Relaxed surfaces of GaTeBeAs (P3m1)

Miller indices refer to the conventional cell with roughly a = 4.0 Å, c = 13.1 Å. A slab's termination, or an adsorbate's site, needn't be the most stable one. Unless it was free, the lattice is the bulk crystal's, which may come from another functional.

A (10-10) slab (6 As, 6 Be, 6 Ga and 6 Te atoms), relaxed in r2SCAN+rVV10 with the first 8 atoms held:
24
Lattice="3.9786 0 0 0 13.13 0 0 0 22.2997" pbc="T T F"
Ga 0 0.003 10.576
Te 0 2.68 10.576
Be 0 6.8 10.576
As 0 9.042 10.576
Be 1.989 3.512 11.724
Te 1.989 5.931 11.724
Ga 1.989 9.855 11.724
As 1.989 12.348 11.724
As 1.989 9.166 6.916
Te 1.989 2.794 6.97
Be 1.989 7.146 7.614
Ga 1.989 0.359 7.686
Be 0 3.48 8.235
Te 0 5.934 8.228
Ga 0 9.678 8.197
As 0 12.287 8.247
Te 1.989 2.65 14.047
Be 1.989 6.74 14.079
As 1.989 9.02 14.068
Ga 1.989 13.012 14.089
Be 0 3.818 14.651
Ga 0 10.24 14.659
Te 0 6.017 15.3
As 0 12.488 15.403

A (11-20) slab (12 As, 12 Be, 12 Ga and 12 Te atoms), relaxed in r2SCAN+rVV10:
48
Lattice="6.8911 0 0 0 13.13 0 0 0 24.2065" pbc="T T F"
As 2.193 9.072 6.939
As 4.727 12.351 6.905
Te 2.219 2.645 6.979
Te 4.642 5.921 6.997
Ga 2.666 0.157 7.607
Be 4.254 3.702 7.587
Be 2.623 7.037 7.583
Ga 4.239 10.062 7.603
Be 1.18 3.461 9.044
Ga 1.206 9.789 9.043
Ga 5.688 13.07 9.027
Te 5.753 2.638 9.119
Te 1.135 5.893 9.1
Be 5.707 6.747 9.053
As 5.776 8.994 9.12
As 1.114 12.293 9.143
Te 2.291 2.64 11.088
Be 4.597 3.469 11.127
Te 4.595 5.89 11.096
Be 2.291 6.752 11.121
As 2.304 8.997 11.089
Ga 4.609 9.803 11.131
As 4.593 12.303 11.077
Ga 2.288 13.087 11.142
Te 5.737 2.64 13.119
Be 1.151 3.469 13.079
Te 1.149 5.89 13.111
Be 5.736 6.752 13.085
As 5.749 8.997 13.118
Ga 1.163 9.803 13.076
As 1.148 12.303 13.13
Ga 5.733 13.087 13.065
Te 2.307 2.638 15.088
Te 4.581 5.893 15.106
As 2.331 8.994 15.087
As 4.559 12.293 15.064
Be 4.626 3.461 15.163
Be 2.261 6.747 15.153
Ga 4.652 9.789 15.163
Ga 2.242 13.07 15.179
Ga 6.111 0.157 16.599
Be 0.808 3.702 16.619
Be 6.068 7.037 16.624
Ga 0.793 10.062 16.604
Te 5.665 2.645 17.228
Te 1.197 5.921 17.209
As 5.639 9.072 17.267
As 1.281 12.351 17.301

A (01-11) slab (16 As, 16 Be, 16 Ga and 16 Te atoms), relaxed in r2SCAN+rVV10 with the first 26 atoms held:
64
Lattice="7.9572 0 0 -1.9893 13.5746 0 0 0 27.8111" pbc="T T F"
As 1.989 10.786 11.501
As 5.968 10.786 11.501
As 1.989 0.701 11.773
As 5.968 0.701 11.773
Be 1.989 8.618 12.07
Be 5.968 8.618 12.07
Ga 0 11.864 12.406
Ga 3.979 11.864 12.406
Te 1.989 4.633 13.116
Te 5.968 4.633 13.116
Te 0 8.069 13.402
Te 3.979 8.069 13.402
Ga 1.989 2.044 13.795
Ga 5.968 2.044 13.795
Be 0 5.729 14.016
Be 3.979 5.729 14.016
As 0 11.661 14.834
As 3.979 11.661 14.834
As 0 1.576 15.106
As 3.979 1.576 15.106
Be 0 9.492 15.403
Be 3.979 9.492 15.403
Ga 1.989 12.739 15.739
Ga 5.968 12.739 15.739
Te 0 5.507 16.449
Te 3.979 5.507 16.449
Ga 3.977 12.438 6.509
As 3.978 9.912 7.929
As 0.001 10.142 7.948
Ga 0.001 12.646 8.046
As 2.202 13.461 8.382
As 5.754 13.456 8.381
Be 3.978 8.141 9.138
Ga 2.151 11.069 9.127
Ga 5.806 11.066 9.125
Be -0.001 8.319 9.172
Te 0.002 3.761 9.613
Te 3.977 3.782 9.624
Te 1.962 7.191 10.007
Te 5.994 7.19 10.006
Ga -0.001 1.261 10.443
Ga 3.979 1.271 10.443
Be 1.978 4.711 10.649
Be 5.979 4.709 10.648
Te 1.989 8.937 16.733
Te 5.968 8.936 16.733
Ga 0.003 2.895 17.2
Ga 3.981 2.895 17.2
Be 1.988 6.569 17.434
Be 5.968 6.569 17.434
As 1.988 12.493 18.194
As 5.969 12.493 18.194
Ga 1.988 0.282 18.433
Ga 5.967 0.28 18.428
As 1.991 2.627 18.623
As 5.97 2.625 18.622
Be 1.988 10.294 18.777
Be 5.967 10.293 18.777
Te 1.987 6.258 19.839
Te 5.965 6.257 19.84
Be -0.003 7.568 20.01
Be 3.977 7.568 20.01
Te -0.002 9.896 20.168
Te 3.977 9.897 20.168

A (01-11) slab (16 As, 16 Be, 16 Ga and 16 Te atoms), relaxed in r2SCAN+rVV10 with the first 26 atoms held:
64
Lattice="7.9572 0 0 -1.9893 13.5746 0 0 0 27.8111" pbc="T T F"
As 1.989 10.786 11.501
As 5.968 10.786 11.501
As 1.989 0.701 11.773
As 5.968 0.701 11.773
Be 1.989 8.618 12.07
Be 5.968 8.618 12.07
Ga 0 11.864 12.406
Ga 3.979 11.864 12.406
Te 1.989 4.633 13.116
Te 5.968 4.633 13.116
Te 0 8.069 13.402
Te 3.979 8.069 13.402
Ga 1.989 2.044 13.795
Ga 5.968 2.044 13.795
Be 0 5.729 14.016
Be 3.979 5.729 14.016
As 0 11.661 14.834
As 3.979 11.661 14.834
As 0 1.576 15.106
As 3.979 1.576 15.106
Be 0 9.492 15.403
Be 3.979 9.492 15.403
Ga 1.989 12.739 15.739
Ga 5.968 12.739 15.739
Te 0 5.507 16.449
Te 3.979 5.507 16.449
Ga 3.977 12.406 6.908
As 0.001 10.133 7.927
As 3.978 9.942 8.001
Ga 0.001 12.649 7.968
As 2.16 13.456 8.411
As 5.798 13.451 8.408
Be 3.978 8.092 9.118
Be 0.001 8.297 9.131
Ga 2.077 11.009 9.123
Ga 5.881 11.006 9.122
Te 0.002 3.771 9.61
Te 3.977 3.796 9.622
Te 1.96 7.19 9.998
Te 5.997 7.191 9.997
Ga -0.005 1.302 10.481
Ga 3.984 1.315 10.482
Be 1.976 4.718 10.656
Be 5.982 4.717 10.653
Te 1.989 8.938 16.723
Te 5.968 8.938 16.723
Ga 0.001 2.906 17.201
Ga 3.977 2.905 17.201
Be 1.989 6.576 17.426
Be 5.968 6.576 17.426
As 1.988 12.495 18.193
As 5.969 12.495 18.193
Ga 1.989 0.279 18.424
Ga 5.968 0.277 18.422
As 1.989 2.628 18.611
As 5.968 2.626 18.607
Be 1.989 10.288 18.784
Be 5.968 10.288 18.784
Te 1.989 6.264 19.83
Te 5.968 6.264 19.83
Be 0 7.57 20.001
Be 3.979 7.571 20.001
Te 0 9.898 20.153
Te 3.979 9.899 20.153

A (11-21) slab (12 As, 12 Be, 12 Ga and 12 Te atoms), relaxed in r2SCAN+rVV10 with the first 18 atoms held:
48
Lattice="6.8911 0 0 3.4456 13.2799 0 0 0 25.6602" pbc="T T F"
Ga 5.743 12.687 10.663
Te 2.297 2.054 11.064
Be 4.594 2.877 11.188
Te 4.594 5.268 11.551
Be 2.297 6.127 11.681
As 2.297 8.344 12.017
Ga 4.594 9.148 12.138
As 4.594 11.612 12.512
Ga 9.188 12.389 12.63
Te 5.743 1.756 13.031
Be 1.149 2.579 13.155
Te 8.04 4.971 13.518
Be 5.743 5.829 13.648
As 5.743 8.046 13.984
Ga 8.04 8.85 14.105
As 8.04 11.315 14.479
Ga 5.743 12.091 14.596
Te 2.297 1.458 14.997
Te 2.203 2.494 7
Te 4.658 5.888 7.531
Be 4.052 3.614 7.682
As 9.084 9.021 7.922
Be 2.643 6.909 8.25
As 4.775 12.273 8.443
Ga 4.211 9.93 8.758
Be 1.255 3.165 9.03
Te 5.764 2.405 9.087
Ga 9.562 13.095 9.151
Te 8.049 5.565 9.59
Be 5.733 6.402 9.651
As 5.769 8.616 10.061
Ga 8.082 9.416 10.087
As 8.029 11.877 10.555
Be 4.652 2.232 15.199
Te 4.576 4.677 15.535
Be 2.241 5.43 15.643
As 2.375 7.641 15.876
Ga 4.588 8.598 15.98
As 4.453 11.035 16.403
Be 0.752 2.253 16.661
Ga 9.025 11.869 16.651
Te 5.605 1.186 17.194
Be 6.019 5.606 17.201
Te 8.031 4.401 17.586
Ga 7.99 8.495 17.634
As 5.734 7.71 18.047
Ga 5.935 10.305 18.132
As 8.234 10.661 18.672
